Relaxed structures from a DFT study of these cases:
- the reaction HfCl4 → HfCl3* + Cl* at a full inhibitor layer of 3-hexyne (bound by hexyne → C6H9* + ½ H2; 2.7 per nm²) on bare Cu(111)
- HfCl4 adsorbed on a full inhibitor layer of 3-hexyne (bound by hexyne → C6H9* + ½ H2; 2.7 per nm²), less one molecule per cell, on bare Cu(111)
- HfCl4 adsorbed on a full inhibitor layer of 3-hexyne (bound by hexyne → C6H9* + ½ H2; 2.7 per nm²) on bare Cu(111)

They can include metastable forms and reference structures, such as a clean host or a free molecule. Learned potentials proposed many of the starting structures, and made any amorphous part.

A slab (C18Cu108H27), relaxed in r2SCAN+rVV10 with the first 54 atoms held:
153
Lattice="13.0813 0 0 -6.5407 11.3288 0 0 0 25" pbc="T T F"
Cu 2.907 0 6
Cu 7.267 0 6
Cu 11.628 0 6
Cu 0.727 1.259 6
Cu 5.087 1.259 6
Cu 9.448 1.259 6
Cu -1.454 2.518 6
Cu 2.907 2.518 6
Cu 7.267 2.518 6
Cu 0.727 3.776 6
Cu 5.087 3.776 6
Cu 9.448 3.776 6
Cu -1.454 5.035 6
Cu 2.907 5.035 6
Cu 7.267 5.035 6
Cu -3.634 6.294 6
Cu 0.727 6.294 6
Cu 5.087 6.294 6
Cu -1.454 7.553 6
Cu 2.907 7.553 6
Cu 7.267 7.553 6
Cu -3.634 8.811 6
Cu 0.727 8.811 6
Cu 5.087 8.811 6
Cu -5.814 10.07 6
Cu -1.453 10.07 6
Cu 2.907 10.07 6
Cu 1.454 0 8.056
Cu 5.814 0 8.056
Cu 10.174 0 8.056
Cu -0.727 1.259 8.056
Cu 3.634 1.259 8.056
Cu 7.994 1.259 8.056
Cu 1.454 2.518 8.056
Cu 5.814 2.518 8.056
Cu 10.174 2.518 8.056
Cu -0.727 3.776 8.056
Cu 3.634 3.776 8.056
Cu 7.994 3.776 8.056
Cu -2.907 5.035 8.056
Cu 1.454 5.035 8.056
Cu 5.814 5.035 8.056
Cu -0.727 6.294 8.056
Cu 3.634 6.294 8.056
Cu 7.994 6.294 8.056
Cu -2.907 7.553 8.056
Cu 1.454 7.553 8.056
Cu 5.814 7.553 8.056
Cu -5.087 8.811 8.056
Cu -0.727 8.811 8.056
Cu 3.634 8.811 8.056
Cu -2.907 10.07 8.056
Cu 1.454 10.07 8.056
Cu 5.814 10.07 8.056
Cu 2.182 1.224 10.107
Cu 6.527 1.249 10.128
Cu 10.887 1.234 10.075
Cu 0.001 2.509 10.114
Cu 4.36 2.5 10.094
Cu 8.721 2.502 10.082
Cu -2.172 3.771 10.109
Cu 2.156 3.756 10.087
Cu 6.529 3.794 10.095
Cu -0.005 5.017 10.145
Cu 4.315 5.045 10.132
Cu 8.697 5.021 10.107
Cu -2.174 6.257 10.097
Cu 2.167 6.284 10.082
Cu 6.515 6.294 10.102
Cu 0.006 7.526 10.101
Cu 4.369 7.542 10.133
Cu 8.715 7.538 10.084
Cu -2.17 8.812 10.079
Cu 2.179 8.816 10.076
Cu 6.535 8.781 10.124
Cu 4.372 10.035 10.123
Cu -4.347 10.066 10.097
Cu -0.018 10.085 10.12
Cu -2.167 11.324 10.106
Cu 2.144 11.324 10.12
Cu 6.524 11.304 10.078
Cu 0.734 1.178 12.116
Cu 9.447 1.259 12.128
Cu 11.602 2.438 12.1
Cu 2.89 2.493 12.09
Cu 7.273 2.582 12.085
Cu 5.047 3.789 12.096
Cu 9.423 3.761 12.112
Cu -3.598 6.263 12.107
Cu -1.457 7.54 12.079
Cu 2.879 7.579 12.086
Cu -3.618 8.774 12.101
Cu 0.738 8.815 12.085
Cu -5.77 10.075 12.087
Cu 2.901 10.078 12.118
Cu 5.085 11.306 12.132
Cu 5.079 1.364 12.211
Cu 0.702 3.617 12.23
Cu -1.476 4.998 12.238
Cu 2.789 5.008 12.183
Cu 7.224 5.084 12.188
Cu 4.958 6.228 12.242
Cu 0.737 6.379 12.194
Cu 7.383 7.55 12.175
Cu -1.485 9.973 12.199
Cu -3.571 11.306 12.199
Cu 7.279 0.012 12.253
Cu 5.101 8.818 12.256
C 5.767 0.174 13.744
C -0.01 4.846 13.739
C 1.328 5.042 13.679
C 6.569 6.369 13.665
C 5.684 7.408 13.724
C -2.111 11.306 13.686
C 6.985 0.071 14.387
C -1.232 4.928 14.376
C 5.289 8.547 14.4
H 7.537 0.988 14.581
H -1.761 3.998 14.571
H 4.23 8.692 14.601
H 3.112 2.136 14.824
H 3.162 4.745 14.772
H 7.883 5.058 14.759
H -1.189 7.042 14.792
H 2.56 7.191 14.812
H 0.346 9.288 14.798
H 7.273 9.255 14.832
H -3.943 11.014 14.788
H 5.566 4.108 14.932
C 3.615 0.041 14.974
C 2.138 5.077 14.966
C 7.022 5.703 14.96
H -2.749 6.276 15.104
H 5.999 10.443 15.141
C -1.668 6.133 15.165
C 6.251 9.382 15.199
H 1.912 10.025 15.159
C 0.832 10.186 15.187
C 3.568 1.452 15.548
C 2.162 6.487 15.549
C 5.915 4.888 15.617
H 7.36 6.495 15.641
H 1.699 4.375 15.685
H -2.468 10.68 15.695
H 4.573 1.819 15.768
H 1.156 6.82 15.812
H 5.064 5.524 15.87
H -1.401 6.011 16.223
H 0.536 10.311 16.237
H 6.226 9.086 16.255
H 2.787 6.529 16.444
H 2.976 1.481 16.465
H 6.274 4.409 16.531

A slab (C18Cl4Cu108H27Hf), relaxed in r2SCAN+rVV10 with the first 54 atoms held:
158
Lattice="13.0813 0 0 -6.5407 11.3288 0 0 0 25" pbc="T T F"
Cu 2.907 0 6
Cu 7.267 0 6
Cu 11.628 0 6
Cu 0.727 1.259 6
Cu 5.087 1.259 6
Cu 9.448 1.259 6
Cu -1.454 2.518 6
Cu 2.907 2.518 6
Cu 7.267 2.518 6
Cu 0.727 3.776 6
Cu 5.087 3.776 6
Cu 9.448 3.776 6
Cu -1.454 5.035 6
Cu 2.907 5.035 6
Cu 7.267 5.035 6
Cu -3.634 6.294 6
Cu 0.727 6.294 6
Cu 5.087 6.294 6
Cu -1.454 7.553 6
Cu 2.907 7.553 6
Cu 7.267 7.553 6
Cu -3.634 8.811 6
Cu 0.727 8.811 6
Cu 5.087 8.811 6
Cu -5.814 10.07 6
Cu -1.453 10.07 6
Cu 2.907 10.07 6
Cu 1.454 0 8.056
Cu 5.814 0 8.056
Cu 10.174 0 8.056
Cu -0.727 1.259 8.056
Cu 3.634 1.259 8.056
Cu 7.994 1.259 8.056
Cu 1.454 2.518 8.056
Cu 5.814 2.518 8.056
Cu 10.174 2.518 8.056
Cu -0.727 3.776 8.056
Cu 3.634 3.776 8.056
Cu 7.994 3.776 8.056
Cu -2.907 5.035 8.056
Cu 1.454 5.035 8.056
Cu 5.814 5.035 8.056
Cu -0.727 6.294 8.056
Cu 3.634 6.294 8.056
Cu 7.994 6.294 8.056
Cu -2.907 7.553 8.056
Cu 1.454 7.553 8.056
Cu 5.814 7.553 8.056
Cu -5.087 8.811 8.056
Cu -0.727 8.811 8.056
Cu 3.634 8.811 8.056
Cu -2.907 10.07 8.056
Cu 1.454 10.07 8.056
Cu 5.814 10.07 8.056
Cu 8.691 0.001 10.126
Cu 2.176 1.215 10.135
Cu 6.523 1.248 10.114
Cu 10.884 1.223 10.067
Cu 0.026 2.497 10.088
Cu 4.362 2.5 10.093
Cu 8.738 2.502 10.121
Cu 2.154 3.752 10.084
Cu 6.537 3.797 10.093
Cu 10.88 3.791 10.088
Cu 0.005 5.018 10.094
Cu 4.318 5.044 10.119
Cu 8.696 5.006 10.149
Cu -2.179 6.261 10.092
Cu 2.156 6.283 10.09
Cu 6.516 6.296 10.102
Cu 0.003 7.526 10.101
Cu 4.368 7.541 10.122
Cu 8.712 7.538 10.09
Cu -2.17 8.802 10.082
Cu 2.177 8.813 10.069
Cu 6.543 8.78 10.111
Cu 4.378 10.043 10.133
Cu -4.347 10.066 10.095
Cu -0.02 10.081 10.106
Cu -2.164 11.321 10.102
Cu 6.518 11.322 10.134
Cu 11.622 2.502 11.983
Cu 9.459 1.241 12.149
Cu 2.907 2.51 12.084
Cu 7.256 2.576 12.06
Cu 5.054 3.795 12.088
Cu -3.585 6.275 12.106
Cu -1.46 7.524 12.097
Cu 2.862 7.561 12.079
Cu -3.614 8.772 12.104
Cu 0.732 8.816 12.075
Cu 2.886 10.033 12.096
Cu -5.756 10.062 12.085
Cu 7.266 0.004 12.211
Cu 0.75 1.199 12.215
Cu 5.077 1.369 12.219
Cu 0.702 3.657 12.206
Cu 9.455 3.772 12.221
Cu -1.39 5.003 12.193
Cu 2.786 4.999 12.155
Cu 7.207 5.1 12.21
Cu 4.939 6.228 12.225
Cu 0.702 6.39 12.241
Cu 7.384 7.542 12.188
Cu 5.122 8.796 12.211
Cu -1.482 9.955 12.184
Cu -3.548 11.295 12.206
Cu 5.092 11.308 12.183
C 1.372 5.014 13.642
C 5.803 0.171 13.713
C -0.011 5.074 13.734
C 6.501 6.323 13.698
C 5.69 7.426 13.676
C -2.075 11.268 13.68
Cl 10.528 0.411 14.341
C 7.012 0.036 14.362
C 5.374 8.578 14.373
H -2.576 6.098 14.485
H 7.607 0.928 14.552
Cl 9.24 3.489 14.592
H 6.32 3.695 14.632
H 3.274 4.709 14.602
H 4.33 8.804 14.577
Cl 0.723 1.683 14.672
Hf -1.459 2.819 14.702
H 2.713 7.152 14.723
H 0.252 9.268 14.806
H -3.904 11.115 14.82
C 2.266 5.045 14.865
H 7.413 9.043 14.87
C -0.781 4.96 14.986
C -2.839 11.278 14.998
H 7.931 5.621 15.117
C 6.849 5.76 15.072
H 1.876 9.915 15.113
H 6.291 10.409 15.058
H 3.625 2.102 15.168
C 6.401 9.33 15.168
C 0.809 10.138 15.163
C -1.817 6.04 15.273
H -1.348 7.032 15.335
C 6.154 4.447 15.411
H 5.077 4.592 15.509
C 2.343 6.443 15.473
H 1.89 4.323 15.602
H -2.483 10.416 15.578
C 3.916 1.241 15.777
H -0.098 4.884 15.847
H 6.584 6.51 15.826
H 1.359 6.789 15.794
H 4.966 1.364 16.051
H -2.331 5.841 16.216
H 6.279 9.107 16.235
H 0.557 10.302 16.218
H 3.02 6.464 16.33
H 6.534 4.048 16.354
H 3.312 1.251 16.686
Cl 11.452 2.481 17.031
